Relaxed structures from a DFT study of Te on Ge's site in GeSi3 (P-4m2)

They can include metastable forms and reference structures, such as a clean host or a free molecule. Learned potentials proposed many of the starting structures, and made any amorphous part.

A periodic cell (Ge11Si36Te, charge +2), relaxed in r2SCAN:
48
Lattice="-3.8855 -7.7711 -5.4926 3.8855 -7.7711 5.4926 -7.7711 3.8855 5.4926" pbc="T T T"
Si -5.872 -5.835 -2.712
Si -1.958 -11.662 -1.396
Si -5.82 -7.773 -1.385
Si -1.942 -7.773 -1.382
Si -5.814 -3.873 -1.409
Si -1.959 -3.883 -1.401
Ge -3.882 -7.766 0.011
Ge -7.73 -3.888 0.039
Ge -3.889 -3.897 0.01
Si -3.872 -9.711 1.39
Si -0.017 -9.703 1.394
Si -7.757 -5.848 1.399
Si -3.887 -5.832 1.403
Si -0.02 -5.838 1.392
Si -3.897 -1.96 1.397
Si -7.757 -1.928 1.396
Si -0.002 -13.433 1.526
Si -0.003 -2.114 1.53
Si -5.829 -9.672 2.71
Si -1.947 -9.71 2.748
Si -5.824 -5.827 2.745
Si -1.949 -5.824 2.742
Si -9.668 -5.821 2.777
Si -9.667 -1.955 2.775
Si -5.829 -1.948 2.751
Si -1.989 -1.936 2.778
Si -5.638 -11.655 3.951
Si 1.759 -7.769 3.95
Si -5.812 -7.763 4.082
Si -1.954 -7.766 4.07
Si -5.829 -3.89 4.075
Si -1.942 -3.897 4.085
Si -5.811 -0.011 4.084
Ge -3.882 -7.771 5.49
Ge -0.044 -7.779 5.522
Ge -7.764 -7.737 5.462
Ge -7.757 -3.886 5.488
Ge -3.891 -3.883 5.473
Ge -0.012 -3.873 5.491
Ge -7.767 -0.032 5.461
Ge -3.884 -0.003 5.495
Si -3.884 -5.82 6.863
Si 0.004 -5.815 6.872
Si -3.884 -1.954 6.869
Si -5.824 -5.868 8.198
Si -1.946 -5.87 8.206
Si -5.829 -1.9 8.197
Te -3.882 -3.888 10.971

A periodic cell (Ge11Si36Te), relaxed in r2SCAN:
48
Lattice="-3.8855 -7.7711 -5.4926 3.8855 -7.7711 5.4926 -7.7711 3.8855 5.4926" pbc="T T T"
Si -1.917 -9.712 -2.703
Si -5.902 -5.843 -2.682
Si -1.901 -5.801 -2.682
Si -1.949 -11.666 -1.402
Si -5.844 -7.791 -1.395
Si -1.925 -7.759 -1.396
Si -5.819 -3.894 -1.408
Si -1.963 -3.874 -1.391
Ge -3.88 -11.659 0.009
Ge -3.878 -7.76 -0.003
Ge -7.737 -3.874 0.035
Ge -3.894 -3.894 0.014
Ge -0.014 -3.868 -0.009
Si -3.864 -9.71 1.383
Si -0.003 -9.688 1.386
Si -7.779 -5.834 1.408
Si -3.888 -5.821 1.406
Si -0.008 -5.796 1.388
Si -3.904 -1.961 1.407
Si -7.798 -1.926 1.401
Si 0.002 -2.062 1.494
Si -0.032 -12.931 1.865
Si -5.812 -9.711 2.705
Si -1.928 -9.74 2.74
Si -5.827 -5.83 2.739
Si -1.941 -5.831 2.746
Si -5.847 -1.951 2.741
Si -1.973 -1.954 2.769
Si -5.655 -11.694 3.944
Si -5.826 -7.783 4.049
Si 1.838 -7.8 3.973
Si -1.95 -7.791 4.065
Si -5.828 -3.889 4.069
Si -1.932 -3.901 4.089
Si -5.838 -0.017 4.09
Ge -7.757 -7.693 5.442
Te -7.731 -11.548 5.542
Ge -3.895 -7.773 5.475
Ge -0.008 -7.794 5.498
Ge -3.886 -3.884 5.478
Ge -7.745 -3.845 5.505
Ge -3.901 -0.006 5.51
Si -3.892 -5.831 6.863
Si 0.004 -5.846 6.873
Si -3.89 -1.954 6.888
Si -5.824 -5.866 8.203
Si -1.94 -5.885 8.192
Si -5.831 -1.93 8.219

A periodic cell (Ge11Si36Te, charge +1, atomic moments summing to 0.3 μB), relaxed in r2SCAN:
48
Lattice="-3.8855 -7.7711 -5.4926 3.8855 -7.7711 5.4926 -7.7711 3.8855 5.4926" pbc="T T T"
Si -5.879 -5.823 -2.708
Si -1.961 -11.655 -1.399
Si -5.826 -7.768 -1.394
Si -1.925 -7.762 -1.403
Si -5.809 -3.872 -1.405
Si -1.96 -3.881 -1.398
Ge -3.897 -11.64 0.005
Ge -3.867 -7.758 -0.007
Te -11.586 -3.887 0.012
Ge -7.732 -3.882 0.025
Ge -3.883 -3.893 0.017
Si -3.868 -9.698 1.386
Si -0.005 -9.706 1.395
Si -7.773 -5.842 1.392
Si -3.887 -5.83 1.402
Si -0.009 -5.832 1.393
Si -3.904 -1.956 1.398
Si -7.772 -1.922 1.389
Si -0.02 -13.396 1.543
Si -0.026 -2.155 1.561
Si -5.823 -9.663 2.689
Si -1.938 -9.713 2.744
Si -5.831 -5.821 2.737
Si -1.943 -5.818 2.74
Si -5.839 -1.949 2.745
Si -9.679 -5.822 2.775
Si -9.676 -1.938 2.77
Si -2.002 -1.943 2.787
Si -5.588 -11.65 3.876
Si 1.819 -7.769 3.972
Si -5.827 -7.762 4.07
Si -1.939 -7.766 4.062
Si -5.817 -3.889 4.074
Si -1.945 -3.893 4.089
Si -5.827 -0.008 4.073
Ge -3.882 -7.771 5.469
Ge -0.013 -7.778 5.511
Ge -7.772 -7.734 5.466
Ge -7.745 -3.884 5.492
Ge -3.884 -3.891 5.49
Ge -7.773 -0.031 5.467
Ge -3.892 -0.002 5.487
Si -3.891 -5.838 6.865
Si 0.002 -5.819 6.872
Si -3.89 -1.946 6.868
Si -5.817 -5.863 8.209
Si -1.944 -5.873 8.189
Si -5.822 -1.903 8.209

A periodic cell (Ge11Si36Te), relaxed in r2SCAN:
48
Lattice="-3.8855 -7.7711 -5.4926 3.8855 -7.7711 5.4926 -7.7711 3.8855 5.4926" pbc="T T T"
Si -1.912 -9.716 -2.68
Si -5.894 -5.865 -2.675
Si -1.906 -5.823 -2.674
Si -1.94 -11.67 -1.378
Si -5.846 -7.8 -1.374
Si -1.93 -7.766 -1.369
Si -5.811 -3.907 -1.404
Si -1.98 -3.886 -1.39
Ge -3.878 -11.666 0.024
Ge -3.887 -7.769 0.02
Ge -3.9 -3.898 0.036
Ge -0.026 -3.859 -0.001
Te 0.023 -15.433 0.061
Ge -7.732 -3.877 0.051
Si -3.865 -9.721 1.403
Si -0.004 -9.671 1.398
Si -7.776 -5.834 1.428
Si -3.892 -5.828 1.427
Si -0.009 -5.784 1.404
Si -3.902 -1.961 1.426
Si -7.798 -1.935 1.421
Si 0.011 -2.046 1.501
Si -0.029 -12.719 2.046
Si -5.814 -9.719 2.728
Si 1.937 -5.816 2.743
Si -1.927 -9.744 2.756
Si -5.827 -5.838 2.76
Si -1.942 -5.841 2.761
Si -5.847 -1.955 2.758
Si -1.967 -1.958 2.786
Si -5.675 -11.701 3.987
Si 1.834 -7.807 3.985
Si -5.825 -7.788 4.074
Si -1.953 -7.798 4.082
Si -5.832 -3.892 4.087
Si -1.93 -3.912 4.103
Si -5.842 -0.023 4.11
Ge -3.894 -7.782 5.497
Ge -0.015 -7.799 5.51
Ge -7.749 -7.694 5.469
Ge -3.887 -3.885 5.49
Ge -7.75 -3.829 5.519
Ge -3.906 -0.005 5.527
Si 0.007 -5.852 6.889
Si -3.89 -5.832 6.878
Si -3.89 -1.957 6.903
Si -5.828 -5.87 8.213
Si -1.94 -5.891 8.213

A periodic cell (Ge23Si72Te, charge +2), relaxed in r2SCAN:
96
Lattice="7.7711 0 -10.9852 3.8855 11.6566 -5.4926 7.7711 3.8855 10.9852" pbc="T T T"
Si 9.718 7.755 -12.372
Si 9.722 11.656 -12.369
Si 13.593 11.655 -12.369
Ge 11.66 7.767 -10.981
Ge 11.658 11.652 -10.971
Si 11.662 5.832 -9.576
Si 7.777 5.852 -9.569
Si 7.794 9.717 -9.591
Si 11.663 9.71 -9.578
Si 15.525 13.6 -9.595
Si 7.772 2.137 -9.451
Si 9.76 1.943 -8.208
Si 9.723 5.829 -8.24
Si 9.723 9.708 -8.239
Si 13.602 9.706 -8.238
Si 13.599 13.589 -8.237
Si 6.017 11.649 -7.024
Si 5.832 3.902 -6.876
Si 9.718 3.903 -6.88
Si 5.849 7.755 -6.891
Si 9.717 7.772 -6.896
Si 13.599 7.768 -6.895
Si 9.735 11.654 -6.9
Si 13.6 11.65 -6.896
Ge 7.777 3.883 -5.486
Ge 11.667 3.887 -5.494
Ge 7.784 7.758 -5.493
Ge 11.658 7.777 -5.502
Ge 15.535 11.644 -5.494
Te 3.89 11.657 -5.492
Ge 7.819 11.652 -5.46
Ge 11.667 11.654 -5.49
Si 3.907 1.945 -4.097
Si 7.775 1.946 -4.086
Si 3.893 5.812 -4.073
Si 7.773 5.828 -4.084
Si 11.641 5.838 -4.102
Si 7.789 9.695 -4.088
Si 11.657 9.714 -4.092
Si 15.541 9.711 -4.087
Si 11.659 13.602 -4.095
Si 15.529 13.583 -4.092
Si 3.889 9.526 -3.964
Si 13.599 5.868 -2.781
Si 13.598 9.715 -2.754
Si 5.836 1.939 -2.744
Si 5.837 5.821 -2.742
Si 9.714 5.826 -2.745
Si 5.874 9.705 -2.716
Si 9.726 9.708 -2.742
Si 9.726 13.596 -2.745
Si 13.592 13.595 -2.746
Si 17.443 13.592 -2.718
Si 13.415 3.883 -1.53
Si 1.959 3.893 -1.397
Si 5.831 3.882 -1.4
Si 9.694 3.883 -1.411
Si 5.833 7.754 -1.384
Si 9.708 7.769 -1.402
Si 13.58 7.784 -1.399
Si 9.711 11.656 -1.405
Si 13.597 11.655 -1.404
Ge 3.895 3.894 0
Ge 7.765 3.885 0.003
Ge 11.609 3.885 0.03
Ge 7.779 7.768 0.007
Ge 11.646 7.781 -0.003
Ge 15.539 7.82 -0.033
Ge 7.776 11.648 -0.003
Ge 11.654 11.645 -0.011
Ge 15.535 11.657 -0.008
Si 3.903 1.962 1.402
Si 7.772 5.829 1.404
Si 11.644 5.851 1.401
Si 7.768 9.715 1.405
Si 11.655 9.72 1.406
Si 11.656 13.601 1.379
Si 5.833 5.826 2.745
Si 9.708 5.825 2.748
Si 9.712 9.701 2.738
Si 13.598 9.704 2.738
Si 9.714 13.549 2.711
Si 13.601 13.547 2.708
Si 13.556 5.83 2.777
Si 5.829 3.887 4.086
Si 9.717 3.884 4.086
Si 9.712 7.769 4.091
Si 9.697 11.639 4.093
Ge 7.772 3.882 5.477
Ge 11.651 3.884 5.488
Ge 7.77 7.776 5.485
Ge 11.651 7.768 5.487
Ge 11.659 11.604 5.456
Si 7.772 5.827 6.873
Si 9.716 5.864 8.204
Si 9.712 9.711 8.232

A periodic cell (Ge23Si72Te), relaxed in r2SCAN:
96
Lattice="7.7711 0 -10.9852 3.8855 11.6566 -5.4926 7.7711 3.8855 10.9852" pbc="T T T"
Si 9.715 7.76 -12.385
Si 9.71 11.661 -12.383
Si 13.596 11.655 -12.385
Ge 11.659 7.769 -10.986
Ge 11.654 11.655 -10.984
Si 7.773 5.84 -9.567
Si 11.66 5.835 -9.574
Si 7.789 9.715 -9.588
Si 11.659 9.716 -9.577
Si 15.529 13.601 -9.587
Si 7.771 2.141 -9.443
Si 9.754 1.942 -8.212
Si 9.718 5.825 -8.242
Si 9.716 9.71 -8.242
Si 13.603 9.715 -8.244
Si 13.6 13.594 -8.238
Si 6.046 11.673 -7.077
Si 5.834 3.903 -6.897
Si 9.718 3.901 -6.889
Si 5.841 7.769 -6.903
Si 9.713 7.776 -6.909
Si 13.6 7.778 -6.91
Si 9.729 11.656 -6.906
Si 13.603 11.658 -6.902
Ge 7.774 3.881 -5.492
Ge 11.664 3.887 -5.491
Ge 7.779 7.766 -5.497
Ge 11.656 7.778 -5.514
Te 3.896 11.631 -5.501
Ge 7.813 11.655 -5.477
Ge 11.665 11.653 -5.494
Ge 15.54 11.654 -5.496
Si 3.9 1.95 -4.091
Si 7.77 1.946 -4.081
Si 3.893 5.817 -4.08
Si 7.774 5.831 -4.085
Si 11.644 5.847 -4.101
Si 7.78 9.708 -4.084
Si 11.657 9.715 -4.091
Si 15.545 9.716 -4.086
Si 11.659 13.602 -4.088
Si 15.535 13.599 -4.086
Si 3.885 9.485 -3.897
Si 1.95 5.832 -2.758
Si 13.594 5.882 -2.791
Si 13.598 9.722 -2.757
Si 5.829 1.94 -2.743
Si 5.835 5.823 -2.747
Si 9.717 5.831 -2.747
Si 5.874 9.693 -2.704
Si 9.722 9.71 -2.746
Si 9.721 13.599 -2.747
Si 13.596 13.601 -2.747
Si 17.439 13.588 -2.707
Si 13.4 3.909 -1.569
Si 1.957 3.904 -1.412
Si 5.831 3.889 -1.409
Si 9.7 3.889 -1.414
Si 5.841 7.754 -1.387
Si 9.71 7.775 -1.406
Si 13.584 7.793 -1.411
Si 9.712 11.66 -1.412
Si 13.602 11.664 -1.413
Ge 3.892 3.894 -0.005
Ge 7.767 3.885 0.003
Ge 11.619 3.891 0.016
Ge 7.78 7.763 0.015
Ge 11.65 7.78 -0.004
Ge 15.541 7.809 -0.034
Ge 15.545 11.65 -0.006
Ge 7.773 11.652 -0.007
Ge 11.658 11.654 -0.013
Ge 15.537 15.54 0.002
Si 3.896 1.958 1.405
Si 7.777 5.828 1.418
Si 11.648 5.846 1.408
Si 7.773 9.721 1.409
Si 11.658 9.726 1.407
Si 11.658 13.604 1.393
Si 5.833 5.826 2.745
Si 9.717 9.715 2.74
Si 13.601 9.708 2.738
Si 9.709 13.563 2.711
Si 13.61 13.557 2.705
Si 9.714 5.827 2.753
Si 13.563 5.83 2.771
Si 5.828 3.891 4.082
Si 9.719 3.89 4.085
Si 9.719 7.782 4.079
Si 9.707 11.657 4.087
Ge 7.772 3.889 5.483
Ge 7.772 7.782 5.473
Ge 11.662 7.766 5.481
Ge 11.661 11.609 5.468
Si 7.773 5.846 6.879
Si 9.721 5.878 8.196

A periodic cell (Ge23Si72Te, charge +1, atomic moments summing to 0.2 μB), relaxed in r2SCAN:
96
Lattice="7.7711 0 -10.9852 3.8855 11.6566 -5.4926 7.7711 3.8855 10.9852" pbc="T T T"
Si 9.713 7.756 -12.378
Si 9.713 11.66 -12.375
Si 13.592 11.656 -12.374
Ge 11.657 7.769 -10.984
Ge 11.653 11.654 -10.978
Si 7.772 5.846 -9.565
Si 11.658 5.836 -9.573
Si 7.792 9.715 -9.589
Si 11.657 9.714 -9.577
Si 15.523 13.601 -9.59
Si 7.766 2.142 -9.444
Si 9.752 1.94 -8.213
Si 9.717 5.827 -8.238
Si 9.718 9.709 -8.238
Si 13.599 9.71 -8.241
Si 13.597 13.593 -8.236
Si 6.033 11.664 -7.061
Si 5.833 3.903 -6.887
Si 9.718 3.899 -6.886
Si 5.842 7.764 -6.895
Si 9.715 7.774 -6.9
Si 13.598 7.774 -6.901
Si 9.728 11.655 -6.899
Si 13.598 11.655 -6.898
Ge 7.776 3.884 -5.491
Ge 11.663 3.889 -5.49
Ge 7.78 7.762 -5.497
Ge 11.656 7.779 -5.506
Te 3.899 11.644 -5.489
Ge 15.534 11.649 -5.496
Ge 7.809 11.655 -5.47
Ge 11.664 11.654 -5.491
Si 3.905 1.95 -4.094
Si 7.77 1.949 -4.084
Si 3.892 5.815 -4.077
Si 7.77 5.831 -4.083
Si 11.64 5.845 -4.099
Si 7.781 9.702 -4.086
Si 11.656 9.716 -4.089
Si 15.541 9.714 -4.087
Si 11.659 13.602 -4.089
Si 15.531 13.592 -4.089
Si 3.881 9.507 -3.923
Si 13.592 5.875 -2.782
Si 13.597 9.718 -2.754
Si 5.833 1.94 -2.741
Si 5.833 5.824 -2.742
Si 9.712 5.828 -2.745
Si 5.87 9.7 -2.709
Si 9.721 9.71 -2.743
Si 9.723 13.597 -2.744
Si 13.594 13.595 -2.745
Si 17.437 13.588 -2.709
Si 13.413 3.898 -1.541
Si 1.958 3.899 -1.405
Si 5.828 3.886 -1.402
Si 9.693 3.887 -1.409
Si 5.836 7.757 -1.383
Si 9.706 7.772 -1.403
Si 13.579 7.788 -1.402
Si 9.712 11.658 -1.405
Si 13.597 11.658 -1.405
Ge 3.89 3.896 -0.001
Ge 7.762 3.886 0.006
Ge 11.611 3.888 0.022
Ge 7.777 7.764 0.014
Ge 11.644 7.782 -0.002
Ge 15.539 7.815 -0.033
Ge 7.774 11.648 -0.004
Ge 11.655 11.651 -0.008
Ge 15.54 11.651 -0.006
Si 3.899 1.962 1.405
Si 7.773 5.829 1.415
Si 11.642 5.849 1.405
Si 7.769 9.717 1.41
Si 11.655 9.724 1.409
Si 11.653 13.606 1.39
Si 5.83 5.827 2.746
Si 9.713 9.707 2.741
Si 13.599 9.706 2.74
Si 9.706 13.557 2.715
Si 13.607 13.552 2.704
Si 9.711 5.825 2.753
Si 13.556 5.831 2.774
Si 5.824 3.89 4.085
Si 9.716 3.885 4.086
Si 9.715 7.775 4.087
Si 9.7 11.648 4.092
Ge 7.77 3.886 5.479
Ge 11.649 3.884 5.492
Ge 7.769 7.778 5.48
Ge 11.658 7.768 5.483
Ge 11.656 11.609 5.465
Si 7.768 5.836 6.878
Si 9.719 5.873 8.195
Si 9.715 9.714 8.228

A periodic cell (Ge11Si36Te, charge +2), relaxed in HSE06:
48
Lattice="-3.8855 -7.7711 -5.4926 3.8855 -7.7711 5.4926 -7.7711 3.8855 5.4926" pbc="T T T"
Si -5.872 -5.835 -2.712
Si -1.958 -11.662 -1.396
Si -5.82 -7.773 -1.385
Si -1.942 -7.773 -1.382
Si -5.814 -3.873 -1.409
Si -1.959 -3.883 -1.401
Ge -3.882 -7.766 0.011
Ge -7.73 -3.888 0.039
Ge -3.889 -3.897 0.01
Si -3.872 -9.711 1.39
Si -0.017 -9.703 1.394
Si -7.757 -5.848 1.399
Si -3.887 -5.832 1.403
Si -0.02 -5.838 1.392
Si -3.897 -1.96 1.397
Si -7.757 -1.928 1.396
Si -0.002 -13.433 1.526
Si -0.003 -2.114 1.53
Si -5.829 -9.672 2.71
Si -1.947 -9.71 2.748
Si -5.824 -5.827 2.745
Si -1.949 -5.824 2.742
Si -9.668 -5.821 2.777
Si -9.667 -1.955 2.775
Si -5.829 -1.948 2.751
Si -1.989 -1.936 2.778
Si -5.638 -11.655 3.951
Si 1.759 -7.769 3.95
Si -5.812 -7.763 4.082
Si -1.954 -7.766 4.07
Si -5.829 -3.89 4.075
Si -1.942 -3.897 4.085
Si -5.811 -0.011 4.084
Ge -3.882 -7.771 5.49
Ge -0.044 -7.779 5.522
Ge -7.764 -7.737 5.462
Ge -7.757 -3.886 5.488
Ge -3.891 -3.883 5.473
Ge -0.012 -3.873 5.491
Ge -7.767 -0.032 5.461
Ge -3.884 -0.003 5.495
Si -3.884 -5.82 6.863
Si 0.004 -5.815 6.872
Si -3.884 -1.954 6.869
Si -5.824 -5.868 8.198
Si -1.946 -5.87 8.206
Si -5.829 -1.9 8.197
Te -3.882 -3.888 10.971

A periodic cell (Ge11Si36Te, charge +1, net moment 1 μB), relaxed in HSE06:
48
Lattice="-3.8855 -7.7711 -5.4926 3.8855 -7.7711 5.4926 -7.7711 3.8855 5.4926" pbc="T T T"
Si -5.872 -5.819 -2.709
Si -1.956 -11.658 -1.396
Si -5.826 -7.768 -1.394
Si -1.932 -7.762 -1.408
Si -5.814 -3.87 -1.401
Si -1.953 -3.88 -1.389
Ge -3.895 -11.645 0.003
Ge -3.869 -7.756 -0.01
Te -11.597 -3.891 0.013
Ge -7.738 -3.88 0.019
Ge -3.884 -3.892 0.014
Si -3.866 -9.697 1.377
Si -0.005 -9.703 1.39
Si -7.772 -5.837 1.39
Si -3.885 -5.829 1.398
Si -0.006 -5.836 1.393
Si -3.898 -1.954 1.393
Si -7.772 -1.924 1.386
Si -0.017 -13.404 1.533
Si -0.027 -2.155 1.56
Si -5.816 -9.662 2.687
Si -1.939 -9.711 2.742
Si -5.829 -5.819 2.738
Si -1.942 -5.819 2.742
Si -5.836 -1.946 2.741
Si -9.68 -5.827 2.774
Si -9.677 -1.932 2.768
Si -2 -1.949 2.789
Si -5.596 -11.647 3.877
Si 1.82 -7.772 3.978
Si -5.825 -7.762 4.073
Si -1.943 -7.767 4.068
Si -5.824 -3.885 4.076
Si -1.951 -3.895 4.098
Si -5.825 -0.006 4.077
Ge -3.884 -7.769 5.475
Ge -0.014 -7.776 5.509
Ge -7.769 -7.734 5.469
Ge -7.755 -3.883 5.488
Ge -3.893 -3.893 5.492
Ge -7.767 -0.034 5.473
Ge -3.89 0 5.488
Si -3.89 -5.836 6.869
Si 0.008 -5.819 6.872
Si -3.885 -1.946 6.866
Si -5.82 -5.865 8.21
Si -1.939 -5.871 8.189
Si -5.818 -1.907 8.21

A periodic cell (Ge11Si36Te), relaxed in HSE06:
48
Lattice="-3.8855 -7.7711 -5.4926 3.8855 -7.7711 5.4926 -7.7711 3.8855 5.4926" pbc="T T T"
Si -1.922 -9.698 -2.711
Si -5.904 -5.849 -2.689
Si -1.908 -5.809 -2.686
Si -1.96 -11.657 -1.411
Si -5.842 -7.794 -1.393
Si -1.922 -7.758 -1.38
Si -5.827 -3.902 -1.41
Si -1.966 -3.881 -1.394
Ge -3.884 -11.652 0.012
Ge -3.882 -7.766 0.004
Ge -7.739 -3.87 0.049
Ge -3.898 -3.898 0.004
Ge -0.019 -3.868 -0.01
Si -3.867 -9.711 1.397
Si -0.001 -9.704 1.374
Si -7.78 -5.84 1.404
Si -3.883 -5.821 1.403
Si -0.003 -5.793 1.39
Si -3.904 -1.967 1.399
Si -7.798 -1.917 1.404
Si 0.004 -2.047 1.473
Si -0.036 -12.913 1.874
Si -5.822 -9.713 2.715
Si -1.921 -9.745 2.74
Si -5.825 -5.822 2.732
Si -1.938 -5.828 2.747
Si -5.844 -1.955 2.741
Si -1.97 -1.948 2.757
Si -5.663 -11.695 3.964
Si -5.827 -7.774 4.047
Si 1.861 -7.812 3.983
Si -1.94 -7.791 4.065
Si -5.821 -3.89 4.076
Si -1.93 -3.894 4.085
Si -5.844 -0.018 4.09
Ge -7.766 -7.707 5.43
Ge -3.891 -7.774 5.467
Ge 0.004 -7.797 5.497
Ge -3.879 -3.888 5.482
Ge -7.738 -3.846 5.514
Ge -3.904 -0.01 5.503
Te -7.721 -11.519 5.555
Si -3.893 -5.837 6.862
Si -0.003 -5.845 6.868
Si -3.892 -1.956 6.886
Si -5.829 -5.873 8.199
Si -1.944 -5.881 8.197
Si -5.827 -1.937 8.227

A periodic cell (Ge11Si36Te, charge +2), relaxed in DD-RSH-CAM:
48
Lattice="-3.8855 -7.7711 -5.4926 3.8855 -7.7711 5.4926 -7.7711 3.8855 5.4926" pbc="T T T"
Si -5.872 -5.835 -2.712
Si -1.958 -11.662 -1.396
Si -5.82 -7.773 -1.385
Si -1.942 -7.773 -1.382
Si -5.814 -3.873 -1.409
Si -1.959 -3.883 -1.401
Ge -3.882 -7.766 0.011
Ge -7.73 -3.888 0.039
Ge -3.889 -3.897 0.01
Si -3.872 -9.711 1.39
Si -0.017 -9.703 1.394
Si -7.757 -5.848 1.399
Si -3.887 -5.832 1.403
Si -0.02 -5.838 1.392
Si -3.897 -1.96 1.397
Si -7.757 -1.928 1.396
Si -0.002 -13.433 1.526
Si -0.003 -2.114 1.53
Si -5.829 -9.672 2.71
Si -1.947 -9.71 2.748
Si -5.824 -5.827 2.745
Si -1.949 -5.824 2.742
Si -9.668 -5.821 2.777
Si -9.667 -1.955 2.775
Si -5.829 -1.948 2.751
Si -1.989 -1.936 2.778
Si -5.638 -11.655 3.951
Si 1.759 -7.769 3.95
Si -5.812 -7.763 4.082
Si -1.954 -7.766 4.07
Si -5.829 -3.89 4.075
Si -1.942 -3.897 4.085
Si -5.811 -0.011 4.084
Ge -3.882 -7.771 5.49
Ge -0.044 -7.779 5.522
Ge -7.764 -7.737 5.462
Ge -7.757 -3.886 5.488
Ge -3.891 -3.883 5.473
Ge -0.012 -3.873 5.491
Ge -7.767 -0.032 5.461
Ge -3.884 -0.003 5.495
Si -3.884 -5.82 6.863
Si 0.004 -5.815 6.872
Si -3.884 -1.954 6.869
Si -5.824 -5.868 8.198
Si -1.946 -5.87 8.206
Si -5.829 -1.9 8.197
Te -3.882 -3.888 10.971

A periodic cell (Ge11Si36Te, charge +1, net moment 1 μB), relaxed in DD-RSH-CAM:
48
Lattice="-3.8855 -7.7711 -5.4926 3.8855 -7.7711 5.4926 -7.7711 3.8855 5.4926" pbc="T T T"
Si -5.879 -5.823 -2.708
Si -1.961 -11.655 -1.399
Si -5.826 -7.768 -1.394
Si -1.925 -7.762 -1.403
Si -5.809 -3.872 -1.405
Si -1.96 -3.881 -1.398
Ge -3.897 -11.64 0.005
Ge -3.867 -7.758 -0.007
Te -11.586 -3.887 0.012
Ge -7.732 -3.882 0.025
Ge -3.883 -3.893 0.017
Si -3.868 -9.698 1.386
Si -0.005 -9.706 1.395
Si -7.773 -5.842 1.392
Si -3.887 -5.83 1.402
Si -0.009 -5.832 1.393
Si -3.904 -1.956 1.398
Si -7.772 -1.922 1.389
Si -0.02 -13.396 1.543
Si -0.026 -2.155 1.561
Si -5.823 -9.663 2.689
Si -1.938 -9.713 2.744
Si -5.831 -5.821 2.737
Si -1.943 -5.818 2.74
Si -5.839 -1.949 2.745
Si -9.679 -5.822 2.775
Si -9.676 -1.938 2.77
Si -2.002 -1.943 2.787
Si -5.588 -11.65 3.876
Si 1.819 -7.769 3.972
Si -5.827 -7.762 4.07
Si -1.939 -7.766 4.062
Si -5.817 -3.889 4.074
Si -1.945 -3.893 4.089
Si -5.827 -0.008 4.073
Ge -3.882 -7.771 5.469
Ge -0.013 -7.778 5.511
Ge -7.772 -7.734 5.466
Ge -7.745 -3.884 5.492
Ge -3.884 -3.891 5.49
Ge -7.773 -0.031 5.467
Ge -3.892 -0.002 5.487
Si -3.891 -5.838 6.865
Si 0.002 -5.819 6.872
Si -3.89 -1.946 6.868
Si -5.817 -5.863 8.209
Si -1.944 -5.873 8.189
Si -5.822 -1.903 8.209

A periodic cell (Ge11Si36Te), relaxed in DD-RSH-CAM:
48
Lattice="-3.8855 -7.7711 -5.4926 3.8855 -7.7711 5.4926 -7.7711 3.8855 5.4926" pbc="T T T"
Si -1.922 -9.697 -2.712
Si -5.906 -5.854 -2.689
Si -1.908 -5.813 -2.687
Si -1.964 -11.657 -1.418
Si -5.843 -7.797 -1.396
Si -1.921 -7.759 -1.383
Si -5.829 -3.904 -1.415
Si -1.967 -3.882 -1.4
Ge -3.886 -11.65 0.013
Ge -3.882 -7.766 0.005
Ge -7.739 -3.871 0.05
Ge -3.899 -3.899 0.005
Ge -0.021 -3.865 -0.011
Si -3.867 -9.711 1.404
Si 0 -9.705 1.379
Si -7.78 -5.842 1.409
Si -3.883 -5.821 1.408
Si -0.002 -5.79 1.396
Si -3.907 -1.967 1.405
Si -7.798 -1.915 1.405
Si 0.002 -2.042 1.476
Si -0.038 -12.924 1.869
Si -5.823 -9.714 2.716
Si -1.919 -9.746 2.741
Si -5.825 -5.822 2.731
Si -1.938 -5.828 2.748
Si -5.846 -1.957 2.741
Si -1.972 -1.948 2.755
Si -5.665 -11.693 3.961
Si -5.827 -7.775 4.039
Si 1.868 -7.81 3.983
Si -1.937 -7.791 4.059
Si -5.819 -3.891 4.072
Si -1.928 -3.893 4.078
Si -5.846 -0.019 4.083
Ge -7.767 -7.709 5.426
Ge -3.891 -7.772 5.465
Ge 0.007 -7.797 5.499
Ge -3.876 -3.887 5.482
Ge -7.734 -3.845 5.517
Ge -3.907 -0.01 5.503
Te -7.717 -11.507 5.565
Si -3.893 -5.836 6.865
Si -0.005 -5.844 6.873
Si -3.892 -1.955 6.891
Si -5.827 -5.871 8.2
Si -1.946 -5.879 8.199
Si -5.826 -1.938 8.227
